Relaxed structures: P6/mmm CoSn(0001) on R-3c LaAlO3(0001)

2 cells of CoSn(0001) on 2 of LaAlO3(0001), with [11-20] along [2-1-10]; the film is strained by +2.3% and +2.3% in the plane and −1.1% along its normal. The learned potential PET-MAD placed the film on the substrate, for up to three pairs of terminations. DFT then relaxed up to 6 Å on each side of the interface, with the rest of the substrate held and the rest of the film rigid, and the same atoms of each slab alone.

The interface (18 Al, 18 Co, 18 La, 54 O and 18 Sn atoms), relaxed in r2SCAN+rVV10:
126
Lattice="-2.6748 4.6329 0 -8.0244 -4.6329 0 0 0 46.08" pbc="T T F"
O -5.95 2.6 6.963
La -5.327 -2.929 7.224
O -6.594 -0.942 7.387
O -9.304 -0.268 7.526
Al -8.057 -1.295 8.404
Al -5.385 3.041 8.501
O -2.523 -0.035 9.3
O -6.782 -2.535 9.362
O -9.333 -2.216 9.387
O -4.148 -2.184 9.424
La -10.658 -0.005 9.381
O -4.114 2.171 9.357
La -5.385 -0.006 9.467
O -7.773 -0.012 9.636
Al -2.652 1.532 10.355
Al -5.378 -3.07 10.547
O -5.556 -1.486 11.55
O -3.944 0.643 11.539
O -2.798 3.088 11.54
La -8.071 -1.582 11.597
La -2.634 -1.514 11.638
O -9.307 0.681 11.624
O -1.303 0.866 11.579
O -6.605 1.007 11.652
Al -5.362 0.017 12.67
Al 0 0.002 12.661
O -7.874 -3.089 13.759
La -5.35 -3.089 13.759
O -9.437 -0.902 13.759
O -4.087 -0.902 13.759
O -6.762 -0.642 13.759
O -1.413 -0.642 13.759
O -5.199 1.544 13.759
La -2.675 1.544 13.759
Al -8.024 -1.544 14.848
Al -2.675 -1.544 14.848
O -6.612 -2.186 15.937
O -8.175 0 15.937
La -5.35 0 15.937
O -2.825 0 15.937
La 0 0 15.937
O -6.612 2.186 15.937
O -1.262 2.186 15.937
O -3.937 2.447 15.937
Al -5.35 -3.089 17.025
Al -2.675 1.544 17.025
O -6.762 -3.73 18.114
La -8.024 -1.544 18.114
O -5.199 -1.544 18.114
La -2.675 -1.544 18.114
O -6.762 0.642 18.114
O -1.413 0.642 18.114
O -4.087 0.902 18.114
O -2.524 3.089 18.114
Al -5.35 0 19.203
Al 0 0 19.203
O -8.175 -3.089 20.292
La -5.35 -3.089 20.292
O -6.612 -0.902 20.292
O -9.287 -0.642 20.292
O -3.937 -0.642 20.292
O -5.5 1.544 20.292
La -2.675 1.544 20.292
O -3.937 3.73 20.292
Al -8.025 -1.553 21.4
Al -5.338 3.069 21.386
La -5.392 -0.035 22.422
O -4.093 2.09 22.42
O -1.394 2.39 22.437
La -7.976 -4.596 22.463
O -6.721 -2.416 22.467
O -4.086 -2.21 22.503
O -2.488 -0.06 22.538
O -7.898 -0.013 22.524
Al -2.653 1.542 23.523
Al -5.385 -3.086 23.679
O -2.873 3.121 24.438
O -9.398 0.673 24.622
La -5.341 3.072 24.583
La -8.065 -1.506 24.748
O -5.496 -1.511 24.707
O -3.935 0.658 24.669
O -6.61 0.895 24.716
O -1.235 0.999 24.727
Al -5.353 0.007 25.563
Al -2.678 4.476 25.655
O -1.514 -0.809 26.547
O -9.481 -1.067 26.635
La -2.701 1.496 26.794
O -4.872 0.313 27.187
Sn -6.954 -0.985 28.675
Co -4.277 -0.85 28.748
Co -9.538 -0.825 28.664
Co -5.565 1.369 28.743
Co -8.236 1.411 28.765
Sn -4.244 3.724 28.775
Co -8.17 -3.236 28.863
Co -2.836 1.434 29.052
Sn -4.221 -2.425 30.783
Sn -9.517 0.65 30.826
Sn -1.429 2.287 30.849
Sn -4.294 0.62 30.859
Co -8.197 -3.181 32.902
Co -5.527 -3.188 32.891
Co -9.556 -0.863 32.914
Sn -6.871 -0.873 32.9
Co -4.197 -0.886 32.898
Sn -1.529 -0.864 32.868
Co -5.551 1.449 32.898
Co -2.864 1.456 32.878
Sn -6.87 -3.96 34.96
Sn -4.195 -2.415 34.96
Sn -4.196 0.672 34.96
Sn -1.521 2.218 34.96
Co -8.211 -3.195 37.016
Co -5.537 -3.183 37.015
Co -9.539 -0.871 37.018
Sn -6.872 -0.874 37.042
Co -4.19 -0.871 37.018
Sn -1.522 -0.874 37.042
Co -5.536 1.438 37.016
Co -2.862 1.449 37.015
Sn -6.871 -3.959 39.122
Sn -4.197 -2.415 39.12
Sn -4.196 0.674 39.122
Sn -1.522 2.218 39.12

The strained slab of P6/mmm CoSn(0001) alone (18 Co and 18 Sn atoms), relaxed in r2SCAN+rVV10:
36
Lattice="-2.6748 4.6329 0 -8.0244 -4.6329 0 0 0 24" pbc="T T F"
Sn -6.821 -0.852 6.679
Sn -4.146 3.781 6.679
Co -8.151 -3.174 6.979
Co -9.495 -0.863 6.979
Co -4.146 -0.862 6.979
Co -8.162 1.461 6.981
Co -5.478 1.461 6.979
Co -2.813 1.46 6.98
Sn -9.495 0.682 8.963
Sn -4.146 0.683 8.963
Sn -6.819 2.228 8.962
Sn -1.469 2.227 8.961
Co -8.158 -3.18 11.032
Co -9.491 -0.861 11.032
Sn -6.82 -0.861 11.008
Co -4.143 -0.86 11.032
Co -8.158 1.458 11.034
Co -5.483 1.455 11.033
Co -2.808 1.458 11.033
Sn -4.145 3.772 11.007
Sn -9.494 0.684 13.094
Sn -4.144 0.684 13.094
Sn -6.819 2.229 13.094
Sn -1.469 2.229 13.094
Co -8.16 1.461 15.15
Co -2.81 1.461 15.15
Co -8.159 -3.184 15.151
Co -9.488 -0.86 15.152
Sn -6.82 -0.863 15.176
Co -4.138 -0.86 15.152
Co -5.485 1.449 15.151
Sn -4.145 3.77 15.176
Sn -9.495 0.685 17.256
Sn -4.145 0.685 17.256
Sn -6.821 2.229 17.254
Sn -1.471 2.229 17.254

The interface (18 Al, 18 Co, 18 La, 54 O and 18 Sn atoms), relaxed in r2SCAN+rVV10:
126
Lattice="-2.6748 4.6329 0 -8.0244 -4.6329 0 0 0 48" pbc="T T F"
O -5.95 2.6 7.414
La -5.327 -2.929 7.675
O -6.594 -0.942 7.839
O -9.304 -0.268 7.978
Al -8.057 -1.295 8.855
Al -5.385 3.041 8.953
O -6.782 -2.535 9.813
O -9.333 -2.216 9.838
La -10.658 -0.005 9.832
O -2.523 -0.035 9.751
O -4.114 2.171 9.808
O -4.148 -2.184 9.875
La -5.385 -0.006 9.919
O -7.773 -0.012 10.087
Al -2.652 1.532 10.806
Al -5.378 -3.07 10.998
La -8.071 -1.582 12.048
O -5.556 -1.486 12.001
O -3.944 0.643 11.991
O -1.303 0.866 12.031
O -2.798 3.088 11.992
La -2.634 -1.514 12.09
O -9.307 0.681 12.076
O -6.605 1.007 12.104
Al -5.362 0.017 13.121
Al 0 0.002 13.112
O -7.874 -3.089 14.21
La -5.35 -3.089 14.21
O -9.437 -0.902 14.21
O -4.087 -0.902 14.21
O -6.762 -0.642 14.21
O -1.413 -0.642 14.21
O -5.199 1.544 14.21
La -2.675 1.544 14.21
Al -8.024 -1.544 15.299
Al -2.675 -1.544 15.299
O -6.612 -2.186 16.388
O -8.175 0 16.388
La -5.35 0 16.388
O -2.825 0 16.388
La 0 0 16.388
O -6.612 2.186 16.388
O -1.262 2.186 16.388
O -3.937 2.447 16.388
Al -5.35 -3.089 17.477
Al -2.675 1.544 17.477
O -6.762 -3.73 18.566
La -8.024 -1.544 18.566
O -5.199 -1.544 18.566
La -2.675 -1.544 18.566
O -6.762 0.642 18.566
O -1.413 0.642 18.566
O -4.087 0.902 18.566
O -2.524 3.089 18.566
Al -5.35 0 19.655
Al 0 0 19.655
O -8.175 -3.089 20.744
La -5.35 -3.089 20.744
O -6.612 -0.902 20.744
O -9.287 -0.642 20.744
O -3.937 -0.642 20.744
O -5.5 1.544 20.744
La -2.675 1.544 20.744
O -3.937 3.73 20.744
Al -8.029 -1.54 21.832
Al -5.339 3.073 21.849
La -7.997 -4.609 22.904
O -6.74 -2.396 22.935
O -7.918 0.015 22.927
La -5.368 -0.02 22.887
O -4.091 2.086 22.892
O -1.405 2.424 22.905
O -4.092 -2.178 22.95
O -2.46 -0.042 22.973
Al -2.651 1.527 24.019
Al -5.371 -3.068 24.112
O -2.931 3.104 24.95
O -6.599 0.858 25.045
La -8.007 -1.498 25.051
O -3.855 0.576 25.148
O -9.377 0.672 25.079
La -5.364 3.057 25.102
O -5.476 -1.487 25.176
O -1.206 1.044 25.191
Al -5.358 0.082 26.058
Al -2.676 4.493 26.069
O -9.45 -1.111 27.05
O -1.39 -0.532 27.193
O -5.076 1.383 27.25
La -2.682 1.568 27.429
Sn -7.744 -1.09 28.428
Sn -3.199 -1.619 28.453
Sn -0.171 0.076 30.18
Sn -5.489 0.148 30.421
Co -2.835 0.162 30.439
Co -4.134 2.414 30.424
Co -1.524 2.386 30.364
Co -6.814 -2.307 30.472
Co -8.185 0.215 30.47
Co -4.285 -2.25 30.569
Sn -8.206 -1.435 32.436
Sn -2.829 -1.422 32.468
Sn -2.817 1.665 32.477
Sn -5.556 -2.983 32.56
Co -6.857 -2.199 34.548
Co -4.184 -2.198 34.548
Co -8.192 0.118 34.549
Sn -5.519 0.118 34.549
Co -2.842 0.118 34.549
Sn -0.169 0.118 34.549
Co -4.183 2.434 34.548
Co -1.509 2.435 34.548
Sn -8.195 -1.424 36.561
Sn -2.845 -1.424 36.561
Sn -5.519 -2.97 36.656
Sn -2.845 1.662 36.656
Co -6.928 -2.158 38.64
Co -4.114 -2.155 38.64
Co -8.195 0.034 38.641
Co -2.845 0.034 38.641
Co -4.254 2.475 38.64
Co -1.44 2.478 38.64
Sn -5.52 0.119 38.818
Sn -0.171 0.119 38.818
Sn -5.52 -2.969 40.594
Sn -2.845 1.664 40.594

The strained slab of P6/mmm CoSn(0001) alone (18 Co and 18 Sn atoms), relaxed in r2SCAN+rVV10:
36
Lattice="-2.6748 4.6329 0 -8.0244 -4.6329 0 0 0 25.6" pbc="T T F"
Sn -8.143 -1.403 6.769
Sn -2.793 -1.403 6.769
Sn -5.465 0.143 8.501
Sn -0.116 0.143 8.501
Co -6.712 -2.227 8.702
Co -4.219 -2.226 8.704
Co -8.14 0.248 8.702
Co -2.791 0.248 8.702
Co -4.037 2.406 8.702
Co -1.544 2.407 8.704
Sn -8.139 -1.401 10.68
Sn -2.789 -1.401 10.68
Sn -5.466 -2.946 10.788
Sn -2.791 1.687 10.788
Co -6.803 -2.174 12.798
Co -4.129 -2.173 12.798
Co -8.137 0.143 12.798
Sn -5.464 0.143 12.799
Co -2.788 0.143 12.798
Sn -0.115 0.143 12.799
Co -4.128 2.459 12.798
Co -1.454 2.46 12.798
Sn -8.14 -1.399 14.81
Sn -2.791 -1.399 14.81
Sn -5.465 -2.945 14.906
Sn -2.79 1.688 14.906
Co -9.409 -2.13 16.889
Co -6.874 -2.132 16.889
Co -4.06 -2.13 16.889
Co -8.14 0.059 16.89
Co -2.791 0.059 16.89
Co -4.199 2.5 16.889
Sn -5.466 0.144 17.067
Sn -0.116 0.144 17.067
Sn -5.465 -2.944 18.843
Sn -2.791 1.689 18.843

The interface (18 Al, 18 Co, 18 La, 54 O and 18 Sn atoms), relaxed in r2SCAN+rVV10:
126
Lattice="-2.6748 4.6329 0 -8.0244 -4.6329 0 0 0 46.08" pbc="T T F"
O -5.95 2.6 6.704
La -5.327 -2.929 6.965
O -6.594 -0.942 7.128
O -9.304 -0.268 7.267
Al -8.057 -1.295 8.145
Al -5.385 3.041 8.242
O -2.523 -0.035 9.04
O -6.782 -2.535 9.102
O -9.333 -2.216 9.127
La -10.658 -0.005 9.121
O -4.114 2.171 9.097
O -4.148 -2.184 9.165
La -5.385 -0.006 9.208
O -7.773 -0.012 9.376
Al -2.652 1.532 10.095
Al -5.378 -3.07 10.288
La -8.071 -1.582 11.337
O -5.556 -1.486 11.29
O -3.944 0.643 11.28
O -1.303 0.866 11.32
O -2.798 3.088 11.281
La -2.634 -1.514 11.379
O -9.307 0.681 11.365
O -6.605 1.007 11.393
Al -5.362 0.017 12.41
Al 0 0.002 12.401
O -7.874 -3.089 13.5
La -5.35 -3.089 13.5
O -9.437 -0.902 13.5
O -4.087 -0.902 13.5
O -6.762 -0.642 13.5
O -1.413 -0.642 13.5
O -5.199 1.544 13.5
La -2.675 1.544 13.5
Al -8.024 -1.544 14.588
Al -2.675 -1.544 14.588
O -6.612 -2.186 15.677
O -8.175 0 15.677
La -5.35 0 15.677
O -2.825 0 15.677
La 0 0 15.677
O -6.612 2.186 15.677
O -1.262 2.186 15.677
O -3.937 2.447 15.677
Al -5.35 -3.089 16.766
Al -2.675 1.544 16.766
O -6.762 -3.73 17.855
La -8.024 -1.544 17.855
O -5.199 -1.544 17.855
La -2.675 -1.544 17.855
O -6.762 0.642 17.855
O -1.413 0.642 17.855
O -4.087 0.902 17.855
O -2.524 3.089 17.855
Al -5.35 0 18.944
Al 0 0 18.944
O -8.175 -3.089 20.033
La -5.35 -3.089 20.033
O -6.612 -0.902 20.033
O -9.287 -0.642 20.033
O -3.937 -0.642 20.033
O -5.5 1.544 20.033
La -2.675 1.544 20.033
O -3.937 3.73 20.033
Al -8.027 -1.553 21.135
Al -5.343 3.063 21.135
O -4.103 2.05 22.144
La -7.972 -4.589 22.186
O -6.719 -2.39 22.223
O -4.103 -2.209 22.23
La -5.396 -0.035 22.157
O -1.375 2.351 22.168
O -2.492 -0.075 22.302
O -7.932 -0.011 22.256
Al -2.656 1.541 23.272
Al -5.383 -3.074 23.43
O -2.881 3.172 24.067
La -8.061 -1.526 24.437
O -9.414 0.716 24.398
O -6.617 0.881 24.423
La -5.321 3.088 24.352
O -5.455 -1.498 24.515
O -3.894 0.715 24.493
O -1.276 1.024 24.539
Al -5.349 0.064 25.307
Al -2.691 4.419 25.366
O -9.477 -1.229 26.246
O -4.165 3.744 26.243
La -2.645 1.499 26.645
O -4.984 0.573 26.91
Sn -8.037 -3.798 28.881
Sn -2.713 -0.866 29.047
Sn -8.077 -0.734 28.961
Sn -5.461 0.7 28.981
Co -8.094 -2.31 31.046
Sn -5.416 -2.341 31.048
Co -4.097 -0.064 31.047
Co -9.422 0.033 31.023
Co -1.351 -0.002 31.043
Sn -2.7 2.303 31.016
Co -6.731 -0.008 31.096
Co -5.349 2.252 31.067
Sn -8.069 -3.858 33.106
Sn -8.089 -0.775 33.097
Sn -2.712 -0.788 33.083
Sn -5.39 0.746 33.13
Co -8.066 -2.327 35.171
Sn -5.393 -2.326 35.171
Co -9.406 -0.01 35.171
Co -6.733 -0.009 35.171
Co -4.057 -0.01 35.171
Co -1.383 -0.01 35.171
Co -5.391 2.306 35.171
Sn -2.718 2.307 35.171
Sn -8.069 -3.87 37.239
Sn -8.069 -0.783 37.237
Sn -2.719 -0.783 37.237
Sn -5.394 0.763 37.239
Co -8.074 -2.328 39.222
Co -9.4 -0.006 39.222
Co -6.737 -0.01 39.223
Co -4.051 -0.006 39.222
Co -1.387 -0.01 39.223
Co -5.399 2.305 39.222
Sn -5.395 -2.323 39.469
Sn -2.721 2.31 39.469

The strained slab of P6/mmm CoSn(0001) alone (18 Co and 18 Sn atoms), relaxed in r2SCAN+rVV10:
36
Lattice="-2.6748 4.6329 0 -8.0244 -4.6329 0 0 0 24" pbc="T T F"
Sn -8.099 -3.909 6.732
Sn -8.098 -0.82 6.731
Sn -2.748 -0.82 6.731
Sn -5.424 0.724 6.732
Co -8.097 -2.365 8.84
Sn -5.423 -2.365 8.79
Co -9.436 -0.05 8.84
Co -6.762 -0.047 8.841
Co -4.087 -0.05 8.84
Co -1.412 -0.047 8.841
Co -5.422 2.268 8.84
Sn -2.749 2.268 8.79
Sn -8.099 -3.91 10.894
Sn -8.097 -0.82 10.894
Sn -2.748 -0.82 10.894
Sn -5.424 0.723 10.894
Co -8.095 -2.365 12.959
Sn -5.422 -2.365 12.959
Co -9.435 -0.049 12.958
Co -6.762 -0.048 12.958
Co -4.086 -0.049 12.958
Co -1.412 -0.048 12.958
Co -5.42 2.267 12.959
Sn -2.747 2.268 12.959
Sn -8.098 -3.909 15.026
Sn -8.097 -0.821 15.025
Sn -2.748 -0.821 15.025
Sn -5.423 0.724 15.026
Co -8.103 -2.367 17.01
Co -9.429 -0.045 17.01
Co -6.766 -0.049 17.011
Co -4.08 -0.045 17.01
Co -1.416 -0.049 17.011
Co -5.428 2.266 17.01
Sn -5.424 -2.362 17.256
Sn -2.749 2.271 17.256
